Relaxed structures from a DFT study of C on As's site next to interstitial H in BAs (F-43m)

They can include metastable forms and reference structures, such as a clean host or a free molecule. Learned potentials proposed many of the starting structures, and made any amorphous part.

A periodic cell (As127B128CH, charge -1, net moment 1 μB), relaxed in DD-r2SCAN (10.7% exact exchange):
257
Lattice="-9.5466 9.5466 9.5466 9.5466 -9.5466 9.5466 9.5466 9.5466 -9.5466" pbc="T T T"
As 10.735 8.349 -5.971
As 8.351 10.738 -5.967
As 5.958 13.128 -5.959
B 7.17 7.114 -4.822
B 4.776 9.54 -4.778
B 9.548 9.543 -4.776
B 7.156 11.931 -4.773
As 13.145 3.579 -3.561
As 5.976 5.956 -3.601
As 10.737 5.961 -3.591
As 8.354 8.33 -3.607
As 3.581 8.352 -3.582
As 5.962 10.737 -3.581
B 9.547 2.386 -2.387
B 14.332 2.39 -2.374
B 7.165 4.768 -2.396
B 11.936 4.777 -2.387
B 4.78 7.153 -2.4
B 9.55 7.156 -2.394
B 7.161 9.532 -2.402
B 4.765 11.929 -2.382
As 13.126 1.198 -1.189
As 1.2 3.581 -1.201
As 5.968 3.578 -1.2
As 10.74 3.583 -1.195
As 3.584 5.966 -1.201
As 8.355 5.965 -1.2
As 5.967 8.349 -1.201
As 1.19 8.365 -1.187
As 3.568 10.743 -1.187
As 8.352 10.733 -1.201
As 5.959 13.124 -1.192
As 3.558 15.503 -1.183
B 9.541 0.002 0.001
B 14.315 0.008 0
B 19.09 -0.002 0.001
B 2.387 2.385 -0.003
B 7.155 2.383 -0.002
B 11.931 2.391 0.001
B 0.003 4.775 -0.004
B 4.775 4.771 -0.005
B 9.549 4.777 -0.002
B 2.39 7.16 -0.004
B 7.162 7.158 -0.005
B 4.773 9.543 -0.004
B 0.007 9.567 0.017
B 2.366 11.926 0.017
B 7.158 11.93 -0.004
B 4.763 14.315 0.005
B 2.337 16.661 0.011
As 8.349 -1.193 1.195
As 13.122 -1.19 1.191
As 1.192 1.191 1.192
As 5.958 1.186 1.193
As 10.737 1.195 1.194
As 15.513 1.195 1.195
As -1.192 3.582 1.195
As 3.58 3.579 1.19
As 8.354 3.578 1.192
As 13.126 3.584 1.195
As 1.194 5.968 1.191
As 5.974 5.959 1.19
As 10.747 5.975 1.193
As 3.598 8.335 1.194
As -1.189 8.365 1.198
As 8.354 8.353 1.19
As 1.232 10.701 1.229
As 5.965 10.739 1.191
As 3.568 13.122 1.198
As 1.105 15.444 1.197
H -0.567 12.5 1.82
B 4.765 -2.391 2.391
B 9.545 -2.385 2.388
B 2.383 -0.004 2.389
B 7.156 0 2.389
B 11.93 0.003 2.386
B 16.707 -0.002 2.384
B -0.001 2.386 2.386
B 4.771 2.385 2.386
B 9.545 2.387 2.388
B 14.318 2.388 2.388
B -2.391 4.775 2.39
B 2.384 4.772 2.382
B 7.163 4.769 2.385
B 11.933 4.777 2.389
B 4.785 7.148 2.383
B 0.001 7.161 2.388
B 9.548 7.161 2.386
B 2.419 9.513 2.394
B 7.16 9.548 2.382
B -2.371 9.567 2.394
B 4.772 11.932 2.388
B 2.366 14.303 2.394
B -0.001 16.702 2.387
B 0.127 11.806 2.514
As -1.19 15.444 3.492
As 8.352 -3.572 3.588
As 5.962 -1.192 3.584
As 10.74 -1.193 3.581
As 15.515 -1.204 3.57
As 3.579 1.192 3.581
As 8.351 1.194 3.582
As 13.126 1.193 3.581
As 1.191 3.58 3.578
As 5.966 3.578 3.579
As 10.739 3.581 3.582
As -1.197 5.968 3.581
As 3.58 5.962 3.575
As 8.354 5.966 3.579
As 1.201 8.341 3.589
As -3.575 8.365 3.577
As 5.971 8.353 3.575
As -1.158 10.701 3.619
As 3.592 10.732 3.589
As 1.232 13.091 3.619
As 3.568 15.507 3.577
B 4.773 -4.769 4.777
B 9.548 -4.77 4.774
B 2.385 -2.386 4.773
B 7.161 -2.371 4.788
B 11.94 -2.39 4.769
B 4.776 0.005 4.78
B 9.548 0.003 4.777
B 2.384 2.387 4.771
B 7.16 2.39 4.776
B 11.93 2.385 4.777
B -0.005 4.772 4.772
B 4.768 4.774 4.765
B 9.543 4.773 4.776
B 14.304 4.772 4.788
B -2.391 7.16 4.777
B 2.388 7.151 4.776
B 7.159 7.165 4.765
B 11.928 7.156 4.78
B 0.007 9.513 4.807
B 4.782 9.545 4.776
B -2.371 11.926 4.753
B 2.42 11.926 4.807
B 0.007 14.303 4.753
As 5.956 5.977 5.949
As 8.354 -5.963 5.967
As 5.967 -3.572 5.971
As 10.743 -3.576 5.965
As 3.581 -1.191 5.968
As 8.354 -1.166 5.991
As 1.193 1.192 5.967
As 5.969 1.204 5.978
As 10.735 1.197 5.971
As -1.198 3.579 5.967
As 3.576 3.583 5.963
As 8.348 3.585 5.971
As 13.099 3.579 5.991
As -3.589 5.966 5.971
As 1.188 5.962 5.967
As 10.729 5.964 5.978
As -1.193 8.335 5.985
As -5.969 8.352 5.968
As 3.578 8.355 5.965
As 8.35 8.357 5.963
As -3.575 10.743 5.955
As 1.201 10.732 5.979
As 5.971 10.745 5.967
As -1.189 13.122 5.955
B 11.947 -4.775 7.144
B 7.137 4.796 7.138
B 9.548 -7.159 7.159
B 7.162 -4.768 7.163
B 4.78 -2.373 7.167
B 9.55 -2.379 7.164
B 2.393 0.005 7.164
B 7.17 0.049 7.206
B 11.932 0.001 7.159
B -0.002 2.385 7.159
B 4.771 2.4 7.159
B 9.546 2.387 7.165
B -2.392 4.771 7.163
B 2.378 4.774 7.155
B 11.884 4.762 7.206
B -0.004 7.148 7.172
B -4.787 7.153 7.167
B 4.767 7.166 7.154
B 9.533 7.162 7.159
B -7.165 9.54 7.164
B -2.391 9.543 7.16
B 2.388 9.545 7.169
B 7.159 9.555 7.155
B -4.77 11.929 7.152
As 1.196 -1.192 8.349
As 5.953 3.615 8.341
As 3.562 5.977 8.343
As 8.317 5.98 8.341
As 5.956 8.371 8.344
As -5.969 10.737 8.349
As 8.354 -8.352 8.354
As 5.974 -5.963 8.361
As 3.584 -3.572 8.355
As 8.355 -3.573 8.355
As 5.976 -1.172 8.364
As 3.59 1.204 8.356
As 8.357 1.282 8.423
As 1.191 3.578 8.354
As 10.651 3.576 8.423
As -1.197 5.959 8.361
As -3.589 8.349 8.355
As 10.729 8.342 8.356
As 1.188 8.353 8.358
As -1.197 10.739 8.352
B 4.775 -4.768 9.549
B 2.4 -2.371 9.548
B 0.001 0 9.543
B 2.389 2.39 9.547
B 4.751 4.796 9.524
B -2.392 7.158 9.549
B 2.378 7.165 9.546
B 7.137 7.182 9.524
B -4.79 9.532 9.548
B 7.163 -7.158 9.551
B 7.165 -2.377 9.552
B 4.818 0.049 9.558
B 7.262 2.677 9.65
B 9.256 4.67 9.65
B -0.002 4.769 9.551
C 8.017 3.916 10.405
As 5.968 -3.573 10.742
As 3.603 -1.166 10.741
As 1.195 1.194 10.739
As 6.036 1.282 10.744
As -1.196 3.578 10.742
As 3.584 3.585 10.735
As -3.587 5.965 10.742
As 1.191 5.966 10.742
As 5.953 5.98 10.705
As -5.994 8.33 10.741
As 8.348 8.349 10.735
B 7.263 4.67 11.643
B 4.777 -2.379 11.938
B 2.39 0.003 11.935
B 0 2.387 11.933
B 4.778 2.387 11.933
B -2.389 4.777 11.937
B 2.389 4.773 11.93
B 4.771 7.162 11.921
As 6.036 3.576 13.038
As 3.578 -3.576 13.13
As 1.194 -1.193 13.127
As -1.193 1.195 13.125
As 3.584 1.197 13.123
As -3.582 3.583 13.128
As 1.195 3.581 13.126
As 3.59 5.964 13.117
B -0.001 0.003 14.318
B 4.772 0.001 14.319
B -2.386 2.391 14.318
B 2.39 2.385 14.317
B 4.818 4.762 14.271
As 1.194 1.193 15.513
As 3.603 3.579 15.487

A periodic cell (As127B128CH), relaxed in r2SCAN:
257
Lattice="-9.569 9.569 9.569 9.569 -9.569 9.569 9.569 9.569 -9.569" pbc="T T T"
B 7.177 9.564 -7.178
As 5.987 8.357 -5.987
As 10.762 8.366 -5.98
As 8.373 10.762 -5.98
B 9.569 4.786 -4.786
B 14.347 4.786 -4.785
B 7.182 7.137 -4.822
B 11.959 7.176 -4.781
B 4.788 9.559 -4.789
B 9.569 9.564 -4.785
B 7.176 11.958 -4.784
As 5.984 5.973 -3.598
As 10.762 5.978 -3.589
As 3.589 8.37 -3.589
As 8.373 8.35 -3.607
As 5.98 10.758 -3.591
As 3.595 13.155 -3.596
B 4.781 2.392 -2.388
B 9.565 2.393 -2.394
B 2.396 4.784 -2.396
B 7.177 4.782 -2.394
B 11.958 4.786 -2.394
B 4.786 7.172 -2.398
B 9.57 7.175 -2.394
B 2.39 9.566 -2.391
B 7.176 9.556 -2.403
B 4.782 11.958 -2.391
B 2.409 14.368 -2.409
As 3.587 1.199 -1.193
As 8.373 1.196 -1.195
As 17.938 1.196 -1.196
As 1.197 3.589 -1.198
As 5.98 3.589 -1.195
As 10.764 3.588 -1.197
As 15.541 3.588 -1.202
As 3.588 5.981 -1.197
As 8.371 5.98 -1.197
As 1.193 8.374 -1.193
As 5.977 8.37 -1.199
As 3.58 10.765 -1.193
As 8.371 10.758 -1.202
As 1.219 13.156 -1.22
As 5.98 13.155 -1.196
B 0.124 14.478 -0.124
B -0.002 0.001 0.001
B 4.788 0.005 0
B 9.569 -0.001 0.001
B 2.39 2.393 0.003
B 7.177 2.394 0.001
B 11.96 2.39 -0.001
B 16.741 2.392 -0.002
B 0 4.785 -0.001
B 4.782 4.785 0.001
B 9.569 4.786 0
B 14.351 4.784 0
B 2.389 7.179 -0.001
B 7.173 7.177 -0.001
B 0 9.57 -0.001
B 4.778 9.57 -0.001
B 9.567 9.568 0
B 2.381 11.965 0.006
B 7.175 11.957 -0.002
H -0.69 13.665 0.689
As 3.595 -1.188 1.199
As 8.373 -1.196 1.199
As 1.195 1.196 1.199
As 5.982 1.199 1.199
As 10.77 1.189 1.197
As 15.548 1.193 1.196
As -1.196 3.588 1.195
As 3.587 3.589 1.199
As 8.373 3.589 1.197
As 13.156 3.586 1.196
As 1.195 5.982 1.197
As 5.972 5.987 1.197
As 10.766 5.982 1.196
As -1.201 8.375 1.2
As 3.565 8.392 1.195
As 8.369 8.373 1.196
As 1.12 10.82 1.193
As 5.976 10.765 1.196
As 3.583 13.158 1.196
As 1.219 15.574 1.198
As -1.196 17.937 1.196
C -1.4 12.954 1.4
B -0.241 12.083 2.271
B -2.272 14.114 2.271
B 4.782 -2.393 2.396
B 9.569 -2.392 2.395
B 2.391 -0.001 2.396
B 7.176 0 2.396
B 11.972 -0.013 2.392
B 0.001 2.392 2.397
B 4.783 2.393 2.396
B 9.57 2.388 2.393
B 14.352 2.389 2.392
B -2.392 4.784 2.391
B 2.391 4.786 2.395
B 7.172 4.786 2.393
B 11.959 4.782 2.392
B -0.004 7.179 2.392
B 4.77 7.188 2.392
B 9.565 7.176 2.392
B -2.41 9.554 2.409
B 2.352 9.607 2.386
B 7.173 9.569 2.392
B 4.778 11.963 2.391
B 2.381 14.348 2.389
B -0.007 16.736 2.389
As 1.12 13.161 3.534
As -1.194 15.475 3.534
As 8.371 -3.582 3.596
As 5.98 -1.193 3.595
As 10.767 -1.199 3.591
As 3.59 1.196 3.595
As 8.373 1.196 3.592
As 13.159 1.189 3.589
As -3.587 3.586 3.586
As 1.201 3.588 3.596
As 5.979 3.589 3.592
As 10.764 3.586 3.589
As -1.196 5.98 3.589
As 3.585 5.984 3.591
As 8.369 5.981 3.589
As 13.156 5.978 3.585
As -3.597 8.36 3.596
As 1.187 8.383 3.584
As 5.973 8.376 3.589
As 10.761 8.373 3.585
As -1.231 10.775 3.579
As 3.571 10.772 3.582
As -3.58 13.123 3.579
As 5.976 13.158 3.589
As 3.58 15.547 3.589
B 2.352 11.968 4.747
B 9.567 -4.784 4.786
B 7.176 -2.381 4.798
B 11.966 -2.397 4.782
B 4.788 0.005 4.795
B 9.569 0.001 4.79
B 2.403 2.393 4.798
B 7.177 2.394 4.79
B 11.96 2.389 4.786
B -4.781 4.785 4.78
B 0 4.784 4.786
B 4.785 4.786 4.79
B 9.567 4.784 4.784
B -2.393 7.173 4.787
B 2.387 7.183 4.782
B 7.172 7.176 4.786
B -4.79 9.565 4.789
B -0.008 9.584 4.769
B 4.773 9.574 4.78
B -2.41 11.945 4.8
B 7.173 11.962 4.785
B -4.77 14.347 4.769
As 8.369 -5.98 5.981
As 5.977 -3.585 5.984
As 10.766 -3.588 5.98
As 3.589 -1.195 5.984
As 8.373 -1.177 6.003
As 1.198 1.193 5.984
As 5.987 1.203 5.997
As 10.762 1.196 5.988
As -1.196 3.586 5.981
As 3.607 3.59 6.003
As 8.372 3.589 5.986
As -3.586 5.978 5.981
As 1.195 5.982 5.98
As 5.98 5.978 5.988
As 10.768 5.985 5.971
As -5.983 8.372 5.982
As -1.2 8.38 5.974
As 3.584 8.374 5.98
As 8.369 8.381 5.973
As -3.597 10.757 5.993
As 1.187 10.77 5.971
As 5.973 10.765 5.978
As -5.975 13.154 5.974
As -1.201 13.154 5.978
As 3.565 13.159 5.962
B 9.565 -7.176 7.178
B 7.173 -4.783 7.177
B 4.786 -2.386 7.182
B 9.57 -2.39 7.179
B 2.397 0.003 7.182
B 7.182 0.038 7.217
B 0 2.39 7.177
B 4.821 2.399 7.217
B 9.562 2.396 7.187
B -2.393 4.782 7.178
B 2.393 4.786 7.179
B 7.179 4.779 7.187
B -4.779 7.179 7.175
B -0.001 7.181 7.173
B 4.78 7.176 7.178
B 9.582 7.194 7.16
B -7.176 9.575 7.175
B -2.393 9.567 7.181
B 2.387 9.572 7.171
B 7.172 9.568 7.177
B 4.77 11.962 7.166
As 8.37 6.005 8.349
As 3.588 -3.587 8.373
As 8.371 -3.587 8.374
As 1.197 -1.195 8.373
As 5.984 -1.186 8.381
As 3.597 1.201 8.381
As 8.375 1.251 8.448
As 1.196 3.588 8.374
As 6.034 3.592 8.448
As -5.971 5.985 8.369
As -1.197 5.982 8.371
As 3.588 5.978 8.376
As -8.37 8.383 8.369
As -3.586 8.373 8.376
As 1.195 8.374 8.372
As 5.98 8.366 8.376
As 3.585 10.762 8.37
B 2.395 -2.388 9.569
B 7.176 -2.39 9.572
B 4.799 0.016 9.576
B 2.393 2.393 9.572
B -4.785 4.784 9.57
B -0.001 4.786 9.568
B 4.785 4.786 9.568
B -7.16 7.194 9.555
B -2.393 7.176 9.572
B 2.393 7.175 9.567
B 7.179 7.167 9.575
B 4.785 9.564 9.568
B 7.297 2.514 9.809
As 5.98 -3.589 10.764
As 3.594 -1.189 10.768
As 1.194 1.196 10.764
As 5.989 1.206 10.8
As -1.198 3.589 10.764
As 3.59 3.585 10.769
As 6.034 5.906 10.762
As -3.589 5.981 10.768
As 1.196 5.98 10.766
As 3.607 8.35 10.764
B 4.781 -2.396 11.962
B 2.387 -0.002 11.962
B -0.002 2.394 11.96
B 4.768 2.376 11.978
B -2.394 4.786 11.966
B 2.393 4.782 11.961
B 4.821 7.137 11.955
As -1.2 1.199 13.155
As 3.575 1.188 13.165
As 1.194 3.589 13.158
As 3.597 5.973 13.153
B 2.393 -2.39 14.348
B -0.001 0.005 14.349
B 2.387 2.392 14.356
As 1.192 1.199 15.55

A periodic cell (As127B128CH, charge -1, net moment 1 μB), relaxed in r2SCAN:
257
Lattice="-9.569 9.569 9.569 9.569 -9.569 9.569 9.569 9.569 -9.569" pbc="T T T"
As 10.76 8.369 -5.984
As 8.37 10.763 -5.981
As 5.971 13.158 -5.973
B 7.186 7.131 -4.833
B 4.787 9.562 -4.789
B 9.57 9.565 -4.787
B 7.172 11.959 -4.784
As 13.174 3.587 -3.57
As 5.99 5.971 -3.609
As 10.761 5.975 -3.599
As 8.373 8.349 -3.615
As 3.588 8.372 -3.59
As 5.975 10.762 -3.589
B 9.569 2.391 -2.393
B 14.364 2.396 -2.38
B 7.181 4.779 -2.402
B 11.964 4.788 -2.392
B 4.79 7.17 -2.405
B 9.572 7.173 -2.4
B 7.177 9.555 -2.408
B 4.775 11.957 -2.388
As 8.369 1.195 -1.197
As 13.156 1.201 -1.191
As 1.202 3.589 -1.204
As 5.981 3.586 -1.203
As 10.765 3.591 -1.197
As 3.592 5.98 -1.204
As 8.374 5.979 -1.203
As 1.192 8.384 -1.19
As 5.981 8.368 -1.204
As 3.576 10.768 -1.19
As 8.371 10.758 -1.204
As 5.973 13.155 -1.194
As 3.566 15.54 -1.186
B 9.563 0.002 0.001
B 14.347 0.008 0
B 19.134 -0.002 0.001
B 2.392 2.39 -0.003
B 7.172 2.389 -0.002
B 11.958 2.397 0.001
B 0.002 4.787 -0.003
B 4.786 4.782 -0.005
B 9.571 4.788 -0.002
B 2.395 7.177 -0.004
B 7.178 7.174 -0.005
B 0.006 9.59 0.017
B 4.783 9.565 -0.004
B 2.371 11.954 0.017
B 7.174 11.958 -0.003
B 4.773 14.348 0.006
B 2.342 16.7 0.011
As 8.368 -1.196 1.198
As 13.153 -1.193 1.194
As 1.194 1.194 1.195
As 5.971 1.189 1.196
As 10.762 1.198 1.197
As 15.549 1.198 1.198
As -1.196 3.59 1.198
As 3.587 3.587 1.193
As 8.373 3.587 1.195
As 13.156 3.592 1.198
As 1.196 5.982 1.194
As 5.987 5.973 1.193
As 10.771 5.989 1.196
As -1.193 8.385 1.201
As 3.606 8.354 1.198
As 8.373 8.373 1.193
As 1.234 10.726 1.232
As 5.978 10.764 1.194
As 3.575 13.153 1.201
As 1.106 15.48 1.2
H -0.572 12.532 1.822
B 4.775 -2.396 2.397
B 9.567 -2.391 2.394
B 2.388 -0.004 2.395
B 7.172 0 2.395
B 11.958 0.003 2.392
B 16.745 -0.002 2.389
B -0.002 2.392 2.392
B 4.782 2.391 2.392
B 9.567 2.393 2.393
B 14.351 2.393 2.394
B -2.397 4.786 2.396
B 2.389 4.784 2.388
B 7.179 4.781 2.391
B 11.961 4.788 2.395
B 0 7.178 2.394
B 4.795 7.165 2.389
B 9.569 7.178 2.392
B 2.424 9.536 2.4
B -2.377 9.59 2.4
B 7.177 9.571 2.388
B 4.782 11.96 2.394
B 2.371 14.337 2.4
B -0.001 16.74 2.393
B 0.125 11.835 2.519
As -1.194 15.48 3.5
As 8.371 -3.58 3.596
As 5.975 -1.195 3.592
As 10.764 -1.196 3.59
As 15.551 -1.207 3.579
As 3.587 1.195 3.589
As 8.37 1.197 3.591
As 13.156 1.196 3.59
As 1.193 3.588 3.587
As 5.98 3.587 3.587
As 10.763 3.59 3.591
As -1.2 5.982 3.59
As 3.588 5.976 3.584
As 8.373 5.98 3.587
As -3.583 8.384 3.586
As 1.203 8.361 3.597
As 5.984 8.373 3.584
As -1.161 10.726 3.628
As 3.599 10.757 3.597
As 1.234 13.122 3.628
As 3.576 15.544 3.586
B 4.783 -4.781 4.788
B 9.57 -4.781 4.785
B 2.39 -2.391 4.784
B 7.177 -2.376 4.799
B 11.967 -2.396 4.78
B 4.787 0.005 4.792
B 9.57 0.003 4.789
B 2.389 2.393 4.782
B 7.176 2.396 4.788
B 11.957 2.39 4.789
B -0.006 4.784 4.783
B 4.779 4.785 4.777
B 9.565 4.784 4.787
B 14.337 4.783 4.799
B -2.397 7.177 4.789
B 2.393 7.168 4.787
B 7.175 7.182 4.777
B 11.955 7.173 4.792
B 0.006 9.536 4.818
B 4.792 9.567 4.787
B -2.377 11.954 4.764
B 2.424 11.954 4.818
B 0.006 14.337 4.764
As 8.373 -5.977 5.981
As 5.981 -3.58 5.985
As 10.767 -3.584 5.98
As 3.588 -1.194 5.982
As 8.373 -1.169 6.005
As 1.195 1.195 5.981
As 5.982 1.206 5.992
As 10.76 1.2 5.985
As -1.201 3.587 5.981
As 3.584 3.591 5.978
As 8.367 3.594 5.985
As 13.129 3.587 6.005
As -3.598 5.98 5.986
As 1.19 5.976 5.981
As 5.969 5.991 5.964
As 10.754 5.978 5.992
As -5.984 8.372 5.982
As -1.196 8.354 5.999
As 3.586 8.374 5.98
As 8.369 8.376 5.978
As -3.583 10.768 5.97
As 1.203 10.757 5.993
As 5.984 10.77 5.981
As -1.193 13.153 5.969
B 9.569 -7.176 7.176
B 7.178 -4.779 7.18
B 11.974 -4.786 7.161
B 4.79 -2.379 7.184
B 9.572 -2.384 7.181
B 2.398 0.005 7.181
B 7.186 0.049 7.223
B 11.959 0.001 7.176
B -0.002 2.391 7.176
B 4.782 2.405 7.176
B 9.568 2.392 7.182
B -2.399 4.782 7.18
B 2.383 4.785 7.172
B 7.153 4.807 7.155
B 11.911 4.774 7.223
B -4.799 7.17 7.184
B -0.005 7.165 7.189
B 4.777 7.183 7.171
B 9.555 7.178 7.176
B -7.183 9.562 7.181
B -2.397 9.565 7.177
B 2.393 9.567 7.186
B 7.175 9.577 7.172
B -4.781 11.957 7.169
As 8.373 -8.371 8.374
As 5.987 -5.977 8.381
As 3.592 -3.58 8.374
As 8.374 -3.581 8.375
As 1.198 -1.195 8.369
As 5.99 -1.175 8.383
As 3.598 1.206 8.376
As 8.376 1.285 8.443
As 1.193 3.587 8.374
As 5.967 3.624 8.361
As 10.675 3.585 8.443
As -1.201 5.973 8.381
As 3.57 5.991 8.363
As 8.336 5.993 8.361
As -3.598 8.368 8.374
As 1.19 8.373 8.378
As 5.969 8.39 8.363
As 10.754 8.362 8.376
As -5.983 10.762 8.369
B 4.761 4.807 9.547
B 7.153 7.199 9.547
B 7.179 -7.175 9.573
B 4.786 -4.779 9.572
B 2.405 -2.376 9.571
B 7.181 -2.382 9.575
B 0.001 0 9.566
B 4.829 0.049 9.58
B 2.394 2.395 9.57
B -0.003 4.781 9.573
B -2.399 7.174 9.572
B 2.383 7.182 9.569
B -4.801 9.555 9.571
B 7.281 2.686 9.675
B 9.274 4.679 9.675
C 8.038 3.922 10.432
As 5.967 5.993 10.73
As 5.981 -3.581 10.768
As 3.611 -1.169 10.767
As 1.197 1.197 10.764
As 6.05 1.285 10.769
As -1.199 3.587 10.767
As 3.592 3.593 10.76
As -3.596 5.979 10.768
As 1.193 5.98 10.767
As -6.009 8.349 10.767
As 8.367 8.369 10.76
B 7.281 4.679 11.668
B 4.782 7.178 11.949
B 4.787 -2.384 11.966
B 2.395 0.003 11.964
B 0 2.393 11.961
B 4.789 2.392 11.962
B -2.395 4.788 11.965
B 2.394 4.784 11.958
As 6.05 3.585 13.069
As 3.598 5.978 13.148
As 3.586 -3.584 13.161
As 1.196 -1.196 13.158
As -1.197 1.198 13.156
As 3.592 1.2 13.154
As -3.591 3.591 13.159
As 1.197 3.59 13.157
B 4.829 4.774 14.305
B -0.002 0.003 14.351
B 4.782 0.001 14.353
B -2.393 2.397 14.352
B 2.395 2.39 14.351
As 1.196 1.196 15.55
As 3.611 3.587 15.523
